Relaxed structures: Pm-3n Cr3Si(100) on Pnma Co2Si(100)

5 cells of Cr3Si(100) on 4 of Co2Si(100), with [02-1] along [021]; the film is strained by +3.6% and −1.1% in the plane and −0.4% along its normal. The learned potential PET-MAD placed the film on the substrate, for up to three pairs of terminations. DFT then relaxed up to 6 Å on each side of the interface, with the rest of the substrate held and the rest of the film rigid, and the same atoms of each slab alone.

The interface (80 Co, 90 Cr and 70 Si atoms), relaxed in r2SCAN+rVV10:
240
Lattice="7.3186 6.9824 0 -7.3186 6.9824 0 0 0 38.4" pbc="T T F"
Co -6.405 7.46 7.123
Co -2.746 7.46 7.123
Co 0.914 7.46 7.123
Co 4.573 7.46 7.123
Si -2.743 2.716 7.25
Si 0.916 2.716 7.25
Si -2.743 9.698 7.25
Si 0.916 9.698 7.25
Si -4.576 6.288 7.71
Si -0.916 6.288 7.71
Si 2.743 6.288 7.71
Si 6.402 6.288 7.71
Co -0.913 3.939 7.859
Co 2.746 3.938 7.859
Co -0.913 10.921 7.859
Co 2.746 10.921 7.859
Co -0.915 1.61 8.36
Co -4.575 8.593 8.36
Co -0.916 8.593 8.36
Co 2.744 8.593 8.36
Co -2.745 5.402 8.706
Co 0.914 5.402 8.706
Co 4.573 5.402 8.706
Co 0.914 12.384 8.706
Co -2.745 3.042 9.473
Co 0.914 3.042 9.473
Si -6.403 7.686 9.465
Si -2.744 7.686 9.465
Si 0.915 7.686 9.465
Si 4.574 7.686 9.465
Co -2.745 10.024 9.473
Co 0.914 10.024 9.473
Si -0.914 4.23 10.072
Si 2.745 4.23 10.072
Co -4.575 6.541 10.11
Co -0.916 6.541 10.11
Co 2.743 6.541 10.11
Co 6.402 6.541 10.11
Si -0.914 11.212 10.072
Si 2.745 11.212 10.072
Co -0.915 1.945 10.781
Co -4.574 8.927 10.781
Co -0.915 8.927 10.781
Co 2.745 8.927 10.781
Co -2.745 5.035 11.142
Co 0.915 5.035 11.142
Co 4.574 5.035 11.142
Co 0.915 12.017 11.142
Co -6.404 7.429 11.761
Co -2.745 7.429 11.761
Co 0.914 7.428 11.761
Co 4.573 7.429 11.761
Si -2.744 2.755 11.911
Si 0.916 2.755 11.911
Si -2.744 9.737 11.911
Si 0.916 9.737 11.911
Si -4.574 6.244 12.392
Si -0.915 6.244 12.392
Si 2.744 6.244 12.392
Si 6.404 6.244 12.392
Co -0.915 3.944 12.519
Co 2.744 3.944 12.519
Co -0.915 10.926 12.519
Co 2.744 10.926 12.519
Co -0.967 1.532 13.194
Co -4.557 8.544 13.18
Co -0.873 8.497 13.181
Co 2.727 8.467 13.169
Co -2.727 5.448 13.549
Co 0.893 5.432 13.53
Co 4.588 5.459 13.532
Co 0.904 12.414 13.531
Si -6.428 7.661 14.131
Co -2.686 10.035 14.141
Co -2.817 3.034 14.196
Co 0.949 10.022 14.181
Co 0.9 2.969 14.315
Si -2.69 7.769 14.278
Si 4.544 7.728 14.393
Si 0.9 7.714 14.458
Si -0.869 11.242 14.742
Si -0.986 4.188 14.789
Si 2.731 4.18 14.76
Co 2.731 6.462 14.849
Co -4.542 6.596 14.755
Si 2.72 11.244 14.806
Co -0.92 6.526 14.936
Co 6.384 6.563 14.915
Co 2.714 8.85 15.555
Co -0.852 8.972 15.639
Co -1.063 2.003 15.69
Co -4.37 9.059 15.693
Co 4.535 4.92 15.883
Co 0.791 5.031 15.873
Co -2.809 4.975 15.975
Co 0.968 12.213 15.971
Co -6.354 7.799 16.347
Co -2.58 7.43 16.495
Si 1.065 9.922 16.564
Si 0.968 3.003 16.744
Co 4.421 7.374 16.676
Co 1.017 7.306 16.832
Si 4.335 9.706 16.826
Si 2.731 5.759 16.944
Si -4.552 6.35 16.88
Co -0.894 11.044 17.026
Si 6.484 6.424 17.15
Si -2.534 9.609 17.237
Si -0.875 6.128 17.294
Co -1.138 3.861 17.472
Co 2.318 11.327 17.927
Co 2.998 3.705 18.067
Co -4.176 8.242 18.096
Co 2.509 8.809 18.127
Co -0.85 1.444 18.153
Co 4.801 5.365 18.192
Co 0.88 4.891 18.295
Co -2.982 5.79 18.287
Co -6.147 6.608 18.343
Co -0.08 9.106 18.299
Cr 1.158 2.215 19.03
Cr -1.813 7.813 19.034
Cr -0.067 11.785 19.011
Cr -3.065 3.531 19.111
Cr 2.681 6.419 19.119
Cr -0.6 3.89 20.116
Cr 1.634 10.152 20.127
Si 2.005 4.241 20.19
Cr -4.928 5.249 20.189
Cr 0.172 6.035 20.212
Cr 5.303 6.721 20.174
Cr -4.292 7.336 20.246
Cr 0.908 8.046 20.189
Si 3.505 8.432 20.174
Cr -3.502 9.456 20.17
Si -0.982 9.835 20.229
Cr -1.324 1.819 20.333
Cr 4.508 4.556 20.257
Si -2.367 5.649 20.345
Si -6.858 7.047 20.322
Cr 1.237 2.168 21.259
Cr -3.134 3.525 21.297
Cr 2.729 6.344 21.281
Cr -1.702 7.759 21.278
Cr -0.238 11.898 21.255
Si -0.933 2.878 22.441
Cr 3.079 3.893 22.435
Cr 0.882 4.602 22.411
Si 4.913 5.649 22.415
Cr -5.703 6.68 22.449
Si 0.515 7.043 22.429
Cr 4.549 8.091 22.448
Si -3.884 8.435 22.411
Cr 2.34 8.781 22.407
Cr 0.159 9.471 22.41
Cr -2.063 10.173 22.445
Si 1.962 11.22 22.389
Cr -1.289 5.294 22.454
Cr -3.527 5.983 22.459
Cr 6.716 7.394 22.474
Cr 1.253 2.147 23.544
Cr 2.713 6.333 23.548
Cr -1.688 7.73 23.545
Cr -0.222 11.919 23.533
Cr -3.156 3.543 23.553
Cr -1.322 1.79 24.651
Cr -0.58 3.898 24.652
Si 1.976 4.24 24.651
Cr 4.532 4.583 24.651
Cr -4.971 5.294 24.652
Si -2.415 5.637 24.651
Cr 0.141 5.98 24.651
Cr 5.275 6.691 24.652
Si -6.806 7.033 24.651
Cr -4.25 7.376 24.651
Cr 0.883 8.087 24.652
Si 3.44 8.43 24.651
Cr -3.508 9.484 24.652
Si -0.951 9.826 24.651
Cr 1.605 10.169 24.651
Cr 1.244 2.147 25.769
Cr -3.148 3.543 25.769
Cr 2.707 6.336 25.769
Cr -1.684 7.733 25.769
Cr -0.22 11.922 25.769
Si -0.952 2.846 26.858
Cr 3.084 3.895 26.862
Cr 0.867 4.588 26.862
Cr -1.307 5.292 26.862
Si 4.903 5.639 26.858
Cr -3.524 5.985 26.862
Cr -5.698 6.688 26.862
Si 0.512 7.035 26.858
Cr 6.722 7.381 26.862
Cr 4.548 8.085 26.862
Si -3.879 8.432 26.858
Cr 2.331 8.777 26.862
Cr 0.157 9.481 26.862
Cr -2.06 10.174 26.862
Si 1.976 11.225 26.858
Cr 1.243 2.146 28.003
Cr -3.148 3.543 28.003
Cr 2.707 6.336 28.003
Cr -1.684 7.732 28.003
Cr -0.22 11.922 28.003
Si 1.975 4.243 29.037
Si -2.416 5.639 29.037
Si -6.808 7.036 29.037
Si 3.438 8.432 29.037
Si -0.953 9.829 29.037
Cr -1.31 1.818 29.067
Cr -0.594 3.873 29.067
Cr 4.545 4.611 29.067
Cr -4.985 5.27 29.067
Cr 0.153 6.008 29.067
Cr 5.261 6.666 29.067
Cr -4.238 7.404 29.067
Cr 0.87 8.063 29.067
Cr -3.522 9.459 29.067
Cr 1.617 10.197 29.067
Cr 1.245 2.15 30.35
Cr -3.146 3.547 30.35
Cr 2.709 6.339 30.35
Cr -1.682 7.736 30.35
Cr -0.219 11.925 30.35
Cr 3.161 3.879 31.104
Cr 0.79 4.603 31.106
Cr -1.23 5.275 31.104
Cr -3.601 6 31.106
Cr -5.622 6.672 31.104
Cr 6.645 7.396 31.106
Cr 4.624 8.068 31.104
Cr 2.253 8.793 31.106
Cr 0.233 9.465 31.104
Cr -2.138 10.189 31.106
Si -0.953 2.847 31.331
Si 4.902 5.639 31.331
Si 0.511 7.036 31.331
Si -3.881 8.432 31.331
Si 1.974 11.225 31.331

The strained slab of Pm-3n Cr3Si(100) alone (90 Cr and 30 Si atoms), relaxed in r2SCAN+rVV10:
120
Lattice="7.3186 6.9824 0 -7.3186 6.9824 0 0 0 25.6" pbc="T T F"
Cr 1.198 2.153 6.761
Cr -3.078 3.502 6.757
Cr 2.739 6.31 6.76
Cr -1.708 7.73 6.757
Cr -0.288 11.936 6.757
Si 1.974 4.23 7.621
Si -2.419 5.625 7.613
Si -6.807 7.023 7.618
Si 3.432 8.419 7.618
Si -0.952 9.817 7.614
Cr -1.349 1.783 7.772
Cr -0.56 3.881 7.775
Cr 4.506 4.576 7.775
Cr -4.949 5.295 7.774
Cr 0.115 5.964 7.769
Cr 5.293 6.679 7.77
Cr -4.278 7.36 7.778
Cr 0.903 8.08 7.777
Cr -3.487 9.476 7.768
Cr 1.577 10.148 7.773
Cr 1.242 2.134 8.794
Cr -3.154 3.532 8.789
Cr 2.702 6.324 8.793
Cr -1.688 7.721 8.788
Cr -0.22 11.91 8.789
Cr 3.057 3.887 9.913
Cr 0.888 4.573 9.913
Cr -1.334 5.285 9.911
Cr -3.504 5.968 9.911
Cr -5.725 6.681 9.913
Si 0.506 7.024 9.946
Cr 6.742 7.366 9.913
Cr 4.521 8.076 9.913
Si -3.88 8.418 9.946
Cr 2.351 8.761 9.912
Cr 0.13 9.474 9.911
Cr -2.04 10.158 9.912
Si 1.972 11.212 9.942
Si -0.957 2.834 9.951
Si 4.902 5.626 9.95
Cr 1.243 2.134 11.081
Cr -3.155 3.533 11.08
Cr 2.702 6.325 11.081
Cr -1.687 7.721 11.08
Cr -0.219 11.909 11.08
Cr -1.326 1.779 12.155
Cr -0.584 3.887 12.156
Si 1.973 4.229 12.154
Cr 4.529 4.572 12.155
Cr -4.975 5.283 12.156
Si -2.418 5.626 12.154
Cr 0.138 5.969 12.155
Cr 5.271 6.679 12.156
Si -6.81 7.022 12.154
Cr -4.253 7.365 12.155
Cr 0.88 8.076 12.156
Si 3.436 8.419 12.154
Cr -3.511 9.473 12.156
Si -0.955 9.815 12.154
Cr 1.601 10.158 12.155
Cr 1.24 2.136 13.273
Cr -3.151 3.532 13.273
Cr 2.704 6.325 13.273
Cr -1.688 7.722 13.273
Cr -0.224 11.911 13.273
Si -0.955 2.835 14.362
Cr 3.08 3.884 14.366
Cr 0.864 4.577 14.366
Cr -1.311 5.281 14.366
Si 4.9 5.628 14.362
Cr -3.528 5.974 14.366
Cr -5.702 6.677 14.366
Si 0.509 7.024 14.362
Cr 6.718 7.37 14.366
Cr 4.544 8.074 14.366
Si -3.883 8.421 14.362
Cr 2.327 8.766 14.366
Cr 0.153 9.47 14.366
Cr -2.064 10.163 14.366
Si 1.972 11.213 14.362
Cr 1.24 2.135 15.507
Cr -3.151 3.532 15.507
Cr 2.703 6.325 15.507
Cr -1.688 7.721 15.507
Cr -0.224 11.911 15.507
Si 1.971 4.232 16.541
Si -2.42 5.628 16.541
Si -6.811 7.025 16.541
Si 3.435 8.421 16.541
Si -0.956 9.818 16.541
Cr -1.314 1.807 16.571
Cr -0.598 3.862 16.571
Cr 4.541 4.6 16.571
Cr -4.989 5.259 16.571
Cr 0.15 5.997 16.571
Cr 5.257 6.655 16.571
Cr -4.241 7.393 16.571
Cr 0.866 8.052 16.571
Cr -3.525 9.448 16.571
Cr 1.613 10.186 16.571
Cr 1.241 2.139 17.854
Cr -3.15 3.535 17.854
Cr 2.705 6.328 17.854
Cr -1.686 7.725 17.854
Cr -0.222 11.914 17.854
Cr 3.157 3.868 18.608
Cr 0.786 4.592 18.61
Cr -1.234 5.264 18.608
Cr -3.605 5.989 18.61
Cr -5.625 6.66 18.608
Cr 6.641 7.385 18.61
Cr 4.621 8.057 18.608
Cr 2.25 8.781 18.61
Cr 0.23 9.453 18.608
Cr -2.141 10.178 18.61
Si -0.957 2.835 18.835
Si 4.898 5.628 18.835
Si 0.507 7.025 18.835
Si -3.884 8.421 18.835
Si 1.971 11.214 18.835

The interface (80 Co, 90 Cr and 70 Si atoms), relaxed in r2SCAN+rVV10:
240
Lattice="7.3186 6.9824 0 -7.3186 6.9824 0 0 0 38.4" pbc="T T F"
Co -6.405 7.46 6.959
Co -2.746 7.46 6.959
Co 0.914 7.46 6.959
Co 4.573 7.46 6.959
Si -2.743 2.716 7.086
Si 0.916 2.716 7.086
Si -2.743 9.698 7.086
Si 0.916 9.698 7.086
Si -4.576 6.288 7.546
Si -0.916 6.288 7.546
Si 2.743 6.288 7.546
Si 6.402 6.288 7.546
Co -0.913 3.939 7.695
Co 2.746 3.938 7.695
Co -0.913 10.921 7.695
Co 2.746 10.921 7.695
Co -0.915 1.61 8.196
Co -4.575 8.593 8.196
Co -0.916 8.593 8.196
Co 2.744 8.593 8.196
Co -2.745 5.402 8.542
Co 0.914 5.402 8.542
Co 4.573 5.402 8.542
Co 0.914 12.384 8.542
Co -2.745 3.042 9.309
Co 0.914 3.042 9.309
Si -6.403 7.686 9.301
Si -2.744 7.686 9.301
Si 0.915 7.686 9.301
Si 4.574 7.686 9.301
Co -2.745 10.024 9.309
Co 0.914 10.024 9.309
Si -0.914 4.23 9.908
Si 2.745 4.23 9.908
Co -4.575 6.541 9.946
Co -0.916 6.541 9.946
Co 2.743 6.541 9.946
Co 6.402 6.541 9.946
Si -0.914 11.212 9.908
Si 2.745 11.212 9.908
Co -0.915 1.945 10.617
Co -4.574 8.927 10.617
Co -0.915 8.927 10.617
Co 2.745 8.927 10.617
Co -2.745 5.035 10.978
Co 0.915 5.035 10.978
Co 4.574 5.035 10.978
Co 0.915 12.017 10.978
Co -6.404 7.429 11.597
Co -2.745 7.429 11.597
Co 0.914 7.428 11.597
Co 4.573 7.429 11.597
Si -2.744 2.755 11.747
Si 0.916 2.755 11.747
Si -2.744 9.737 11.747
Si 0.916 9.737 11.747
Si -4.574 6.244 12.228
Si -0.915 6.244 12.228
Si 2.744 6.244 12.228
Si 6.404 6.244 12.228
Co -0.915 3.944 12.355
Co 2.744 3.944 12.355
Co -0.915 10.926 12.355
Co 2.744 10.926 12.355
Co -0.88 1.534 12.976
Co -4.563 8.491 12.997
Co -0.909 8.495 13.024
Co 2.701 8.513 13.01
Co -2.747 5.432 13.414
Co 4.579 5.41 13.375
Co 0.883 5.466 13.353
Co 0.94 12.428 13.396
Si 4.577 7.686 13.94
Co 0.925 3.029 13.964
Co -2.712 10.01 14.039
Co 0.909 10.026 14.01
Co -2.762 2.998 14.057
Si -2.733 7.709 14.143
Si -6.372 7.729 14.16
Si 0.876 7.728 14.212
Si -0.944 4.205 14.634
Si 2.784 4.222 14.579
Co 2.729 6.535 14.661
Co 6.419 6.542 14.653
Si -0.893 11.21 14.661
Si 2.74 11.196 14.66
Co -4.552 6.523 14.79
Co -0.954 6.505 14.83
Co -0.852 1.964 15.373
Co -4.58 9.004 15.377
Co -0.867 8.971 15.482
Co 2.677 8.977 15.464
Co 0.967 4.888 15.644
Co 4.579 5.019 15.832
Co 0.937 11.995 15.821
Co -2.794 4.984 15.868
Co 4.549 7.55 16.101
Co -6.336 7.467 16.4
Co -2.754 7.514 16.402
Co 0.834 7.359 16.462
Si -2.716 9.784 16.602
Si 1.092 2.743 16.842
Si 2.682 6.154 16.826
Si 6.404 6.175 16.839
Si 0.926 9.594 16.85
Si -2.8 2.737 16.87
Co -0.814 3.784 17.024
Si -4.494 6.263 17.108
Si -1.137 6.237 17.15
Co -0.83 10.923 17.211
Co 2.633 10.927 17.347
Co -1.002 1.299 17.632
Co 2.995 4.072 17.729
Co 0.804 5.318 17.824
Co 2.922 8.269 17.833
Co -4.47 8.608 17.783
Co 4.479 6.238 18.068
Co -0.924 8.505 18.055
Co 0.851 12.738 18.261
Co -2.511 4.645 18.364
Si -2.95 9.419 19.319
Cr 0.432 1.36 19.447
Si -0.102 3.795 19.355
Si -4.484 5.15 19.431
Cr -2.627 6.948 19.367
Si 1.288 7.952 19.366
Cr 0.992 10.417 19.367
Cr -1.969 2.115 19.474
Cr -0.472 6.241 19.547
Si 6.009 6.662 19.536
Cr 3.23 9.767 19.538
Cr -1.133 11.182 19.459
Cr 1.855 5.523 19.637
Cr -4.809 7.527 19.587
Cr 4.061 4.838 19.698
Cr 2.119 3.127 20.403
Cr 3.63 7.324 20.413
Cr -0.806 8.705 20.473
Cr -2.211 4.532 20.576
Cr 0.708 12.854 20.577
Cr -3.353 8.348 21.614
Cr 1.774 9.04 21.622
Si -0.043 10.775 21.643
Cr -0.407 2.785 21.655
Cr 0.312 4.859 21.654
Cr 5.456 5.559 21.712
Cr -4.072 6.236 21.671
Si -1.535 6.633 21.67
Cr 1.042 6.969 21.674
Cr 6.182 7.677 21.687
Si -5.923 8.019 21.686
Si 4.356 9.393 21.682
Cr -2.602 10.43 21.67
Cr 2.515 11.135 21.674
Si 2.88 5.215 21.753
Cr 2.162 3.102 22.689
Cr 3.619 7.315 22.697
Cr -0.781 8.703 22.714
Cr -2.247 4.517 22.76
Cr 0.696 12.879 22.756
Cr 0.322 1.371 23.895
Cr -1.867 2.082 23.892
Si -0.026 3.816 23.878
Cr 3.995 4.857 23.898
Si -4.434 5.209 23.898
Cr 1.777 5.563 23.898
Cr -0.413 6.266 23.889
Si 5.804 6.616 23.897
Cr -2.607 6.952 23.887
Cr -4.797 7.657 23.88
Si 1.426 8.01 23.877
Si -2.974 9.391 23.875
Cr 3.246 9.746 23.88
Cr 1.052 10.45 23.884
Cr -1.131 11.136 23.888
Cr 2.152 3.116 24.994
Cr -2.239 4.513 24.994
Cr 3.616 7.306 24.994
Cr -0.775 8.702 24.994
Cr 0.689 12.892 24.994
Cr -0.413 2.762 26.113
Cr 0.329 4.87 26.114
Si 2.885 5.212 26.113
Cr 5.441 5.555 26.113
Cr -4.062 6.266 26.114
Si -1.506 6.609 26.113
Cr 1.05 6.952 26.113
Cr 6.184 7.662 26.114
Si -5.897 8.005 26.113
Cr -3.341 8.348 26.113
Cr 1.792 9.059 26.114
Si 4.349 9.402 26.113
Cr -2.599 10.455 26.114
Si -0.042 10.798 26.113
Cr 2.514 11.141 26.113
Cr 2.154 3.116 27.178
Cr -2.237 4.513 27.178
Cr 3.618 7.306 27.178
Cr -0.773 8.702 27.178
Cr 0.691 12.892 27.178
Cr 0.329 1.369 28.333
Cr -1.874 2.078 28.326
Si -0.041 3.82 28.293
Cr 3.98 4.87 28.326
Si -4.432 5.216 28.293
Cr 1.792 5.558 28.333
Cr -0.411 6.267 28.326
Si 5.814 6.612 28.293
Cr -2.599 6.955 28.333
Cr -4.802 7.663 28.326
Si 1.423 8.009 28.293
Si -2.968 9.405 28.293
Cr 3.256 9.748 28.333
Cr 1.053 10.456 28.326
Cr -1.135 11.144 28.333
Cr 2.157 3.117 29.502
Cr -2.234 4.514 29.502
Cr 3.621 7.307 29.502
Cr -0.77 8.703 29.502
Cr 0.693 12.893 29.502
Cr -0.375 2.858 30.514
Cr 0.313 4.758 30.528
Cr 5.48 5.651 30.514
Cr -4.078 6.155 30.528
Cr 1.089 7.047 30.514
Cr 6.168 7.551 30.528
Cr -3.303 8.444 30.514
Cr 1.777 8.947 30.528
Cr -2.614 10.344 30.528
Cr 2.552 11.237 30.514
Si 2.899 5.212 30.584
Si -1.492 6.609 30.584
Si -5.883 8.005 30.584
Si 4.363 9.402 30.584
Si -0.028 10.798 30.584
Cr 2.065 3.156 31.508
Cr -2.326 4.552 31.508
Cr 3.529 7.345 31.508
Cr -0.862 8.742 31.508
Cr 0.602 12.931 31.508

The strained slab of Pm-3n Cr3Si(100) alone (90 Cr and 30 Si atoms), relaxed in r2SCAN+rVV10:
120
Lattice="7.3186 6.9824 0 -7.3186 6.9824 0 0 0 25.6" pbc="T T F"
Si -0.016 3.835 6.706
Si -4.407 5.231 6.706
Si 5.838 6.628 6.706
Si 1.447 8.024 6.706
Si -2.944 9.421 6.706
Cr 0.323 1.391 6.964
Cr -1.821 2.09 6.963
Cr 4.034 4.883 6.963
Cr 1.787 5.58 6.964
Cr -0.358 6.279 6.963
Cr -2.604 6.976 6.964
Cr -4.749 7.676 6.963
Cr 3.25 9.769 6.964
Cr 1.106 10.469 6.963
Cr -1.141 11.166 6.964
Cr 2.178 3.136 7.751
Cr -2.213 4.533 7.751
Cr 3.642 7.325 7.751
Cr -0.749 8.722 7.751
Cr 0.714 12.911 7.751
Cr -0.374 2.8 9.01
Cr 0.34 4.87 9.01
Si 2.91 5.231 9.043
Cr 5.48 5.593 9.01
Cr -4.052 6.266 9.01
Si -1.481 6.627 9.043
Cr 1.089 6.989 9.01
Cr 6.194 7.663 9.01
Si -5.872 8.024 9.043
Cr -3.302 8.386 9.01
Cr 1.803 9.059 9.01
Si 4.374 9.42 9.043
Cr -2.588 10.456 9.01
Si -0.017 10.817 9.043
Cr 2.553 11.179 9.01
Cr 2.178 3.136 10.049
Cr -2.213 4.533 10.049
Cr 3.642 7.326 10.049
Cr -0.749 8.722 10.049
Cr 0.715 12.912 10.049
Cr 0.35 1.385 11.233
Cr -1.847 2.095 11.235
Si -0.016 3.835 11.215
Cr 4.008 4.888 11.235
Si -4.408 5.231 11.215
Cr 1.814 5.575 11.233
Cr -0.383 6.284 11.235
Si 5.838 6.628 11.215
Cr -2.577 6.971 11.233
Cr -4.774 7.68 11.235
Si 1.447 8.024 11.215
Si -2.944 9.421 11.215
Cr 3.278 9.764 11.233
Cr 1.08 10.473 11.235
Cr -1.113 11.161 11.233
Cr 2.177 3.136 12.331
Cr -2.214 4.533 12.331
Cr 3.641 7.325 12.331
Cr -0.75 8.722 12.331
Cr 0.714 12.911 12.331
Cr -0.389 2.782 13.45
Si 2.91 5.232 13.449
Cr 5.466 5.575 13.45
Si -1.481 6.628 13.449
Cr 1.075 6.971 13.45
Si -5.872 8.025 13.449
Cr -3.316 8.368 13.45
Si 4.374 9.421 13.449
Si -0.017 10.818 13.449
Cr 2.539 11.161 13.45
Cr 0.353 4.889 13.451
Cr -4.038 6.286 13.451
Cr 6.208 7.682 13.451
Cr 1.817 9.079 13.451
Cr -2.574 10.475 13.451
Cr 2.179 3.136 14.514
Cr -2.212 4.532 14.514
Cr 3.643 7.325 14.514
Cr -0.748 8.722 14.514
Cr 0.715 12.911 14.514
Si -0.016 3.839 15.63
Si -4.407 5.236 15.63
Si 5.839 6.632 15.63
Si 1.448 8.029 15.63
Si -2.943 9.425 15.63
Cr 0.353 1.388 15.67
Cr -1.85 2.097 15.663
Cr 4.005 4.89 15.663
Cr 1.817 5.578 15.67
Cr -0.386 6.287 15.663
Cr -2.574 6.974 15.67
Cr -4.777 7.683 15.663
Cr 3.281 9.767 15.67
Cr 1.078 10.476 15.663
Cr -1.11 11.164 15.67
Cr 2.182 3.137 16.838
Cr -2.209 4.533 16.838
Cr 3.646 7.326 16.838
Cr -0.746 8.723 16.838
Cr 0.718 12.912 16.838
Cr -0.35 2.878 17.85
Cr 0.338 4.778 17.864
Si 2.924 5.232 17.921
Cr 5.504 5.67 17.85
Cr -4.053 6.174 17.864
Si -1.467 6.628 17.921
Cr 1.113 7.067 17.85
Cr 6.193 7.571 17.864
Si -5.858 8.025 17.921
Cr -3.278 8.463 17.85
Cr 1.802 8.967 17.864
Si 4.388 9.421 17.921
Cr -2.589 10.364 17.864
Si -0.003 10.818 17.921
Cr 2.577 11.256 17.85
Cr 2.09 3.175 18.844
Cr -2.301 4.572 18.844
Cr 3.554 7.365 18.844
Cr -0.837 8.761 18.844
Cr 0.627 12.951 18.844
